Relaxed surfaces of TlLaThTiO6 (P4/nmm)

Miller indices refer to the conventional cell with roughly a = 4.0 Å, c = 19.9 Å. A slab's termination, or an adsorbate's site, needn't be the most stable one. Unless it was free, the lattice is the bulk crystal's, which may come from another functional.

A (001) slab (2 La, 12 O, 2 Th, 2 Ti and 2 Tl atoms), relaxed in r2SCAN:
20
Lattice="3.9367 0 0 0 3.9367 0 0 0 32.6825" pbc="T T F"
Tl 2.953 2.953 7.839
O 0.984 0.984 8.25
Ti 0.984 0.984 9.965
O 2.953 0.984 10.423
O 0.984 2.953 10.423
La 2.953 2.953 12.222
O 2.953 0.984 13.531
O 0.984 2.953 13.531
Th 0.984 0.984 14.935
O 2.953 0.984 16.341
O 0.984 2.953 16.341
Th 2.953 2.953 17.747
O 2.953 0.984 19.151
O 0.984 2.953 19.151
La 0.984 0.984 20.46
O 2.953 0.984 22.26
O 0.984 2.953 22.26
Ti 2.953 2.953 22.718
O 2.953 2.953 24.432
Tl 0.984 0.984 24.844

A (102) slab (6 La, 36 O, 6 Th, 6 Ti and 6 Tl atoms), relaxed in r2SCAN:
60
Lattice="3.9367 0 0 0 21.3319 0 0 0 27.1063" pbc="T T F"
O 0.984 0.078 8.261
O 2.953 9.36 8.397
O 0.984 11.539 8.525
Ti 2.953 11.037 8.704
La 2.953 1.237 8.826
O 2.953 18.262 9.07
Tl 0.984 8.018 9.267
O 0.984 15.041 9.648
Th 0.984 19.47 9.63
O 0.984 2.684 9.651
Tl 2.953 4.823 10.219
O 2.953 20.817 10.176
Th 2.953 16.21 10.272
O 2.953 11.247 10.512
La 0.984 12.998 10.847
O 0.984 17.477 10.894
O 2.953 2.245 11.402
O 2.953 8.297 11.401
Ti 0.984 2.629 11.502
O 2.953 14.134 11.452
O 0.984 4.337 11.956
Ti 2.953 9.909 12.03
O 0.984 19.975 11.952
O 0.984 10.34 12.153
O 2.953 16.649 12.634
La 2.953 21.191 12.553
Tl 0.984 7.144 12.928
O 0.984 1.432 13.146
O 0.984 13.292 13.248
Th 0.984 17.935 13.254
Th 2.953 14.558 13.852
O 2.953 19.2 13.858
O 2.953 9.729 13.961
Tl 2.953 4.017 14.178
O 0.984 15.844 14.472
La 0.984 11.302 14.553
O 2.953 0.821 14.953
Ti 0.984 1.252 15.076
O 2.953 6.824 15.15
O 2.953 12.517 15.155
Ti 2.953 8.532 15.604
O 0.984 2.863 15.705
O 0.984 8.916 15.704
O 0.984 18.359 15.654
O 2.953 15.015 16.212
La 2.953 19.495 16.259
O 0.984 21.246 16.594
Th 0.984 16.282 16.834
Tl 0.984 6.338 16.887
O 0.984 11.675 16.931
O 2.953 8.477 17.456
Th 2.953 13.023 17.476
O 2.953 17.452 17.459
Tl 2.953 3.142 17.84
O 0.984 14.231 18.036
La 0.984 9.924 18.281
Ti 0.984 0.123 18.403
O 2.953 20.953 18.581
O 0.984 1.801 18.71
O 2.953 11.082 18.845

A (101) slab (6 La, 36 O, 6 Th, 6 Ti and 6 Tl atoms), relaxed in r2SCAN:
60
Lattice="3.9367 0 0 0 20.2127 0 0 0 26.8496" pbc="T T F"
O 2.953 5.767 7.914
O 0.984 16.916 7.972
Ti 0.984 6.183 8.316
Th 2.953 18.244 8.415
O 0.984 19.553 8.571
O 0.984 7.837 8.726
Tl 0.984 11.347 8.939
O 0.984 2.393 9.134
La 2.953 3.507 9.414
La 0.984 15.271 9.643
O 2.953 13.664 9.698
O 0.984 5.273 9.883
O 2.953 16.618 9.948
Tl 2.953 8.123 10.413
O 2.953 19.277 10.472
O 2.953 10.976 10.625
Th 0.984 0.472 10.651
O 2.953 1.795 11.009
Ti 2.953 12.658 11.218
O 0.984 12.947 11.402
O 2.953 4.783 11.689
O 0.984 16.092 11.845
Ti 0.984 5.268 11.92
Th 2.953 17.509 12.212
O 0.984 6.928 12.374
O 0.984 18.847 12.431
Tl 0.984 10.095 12.654
O 0.984 1.35 12.97
La 2.953 2.652 13.25
O 2.953 12.814 13.277
O 0.984 4.332 13.573
La 0.984 14.494 13.599
O 2.953 15.796 13.88
Tl 2.953 7.051 14.196
O 2.953 18.512 14.418
O 2.953 10.218 14.476
Th 0.984 19.849 14.638
Ti 2.953 11.878 14.93
O 2.953 1.054 15.005
O 0.984 12.363 15.161
O 2.953 4.199 15.448
Ti 0.984 4.488 15.631
O 0.984 15.35 15.841
O 0.984 6.17 16.225
Th 2.953 16.674 16.199
Tl 0.984 9.022 16.436
O 0.984 18.082 16.377
O 0.984 0.528 16.902
O 2.953 11.873 16.966
La 2.953 1.875 17.207
O 0.984 3.481 17.152
La 0.984 13.638 17.435
O 2.953 14.753 17.716
Tl 2.953 5.799 17.911
O 2.953 9.309 18.124
O 2.953 17.806 18.279
Th 0.984 19.115 18.435
Ti 2.953 10.963 18.534
O 2.953 0.23 18.877
O 0.984 11.378 18.936
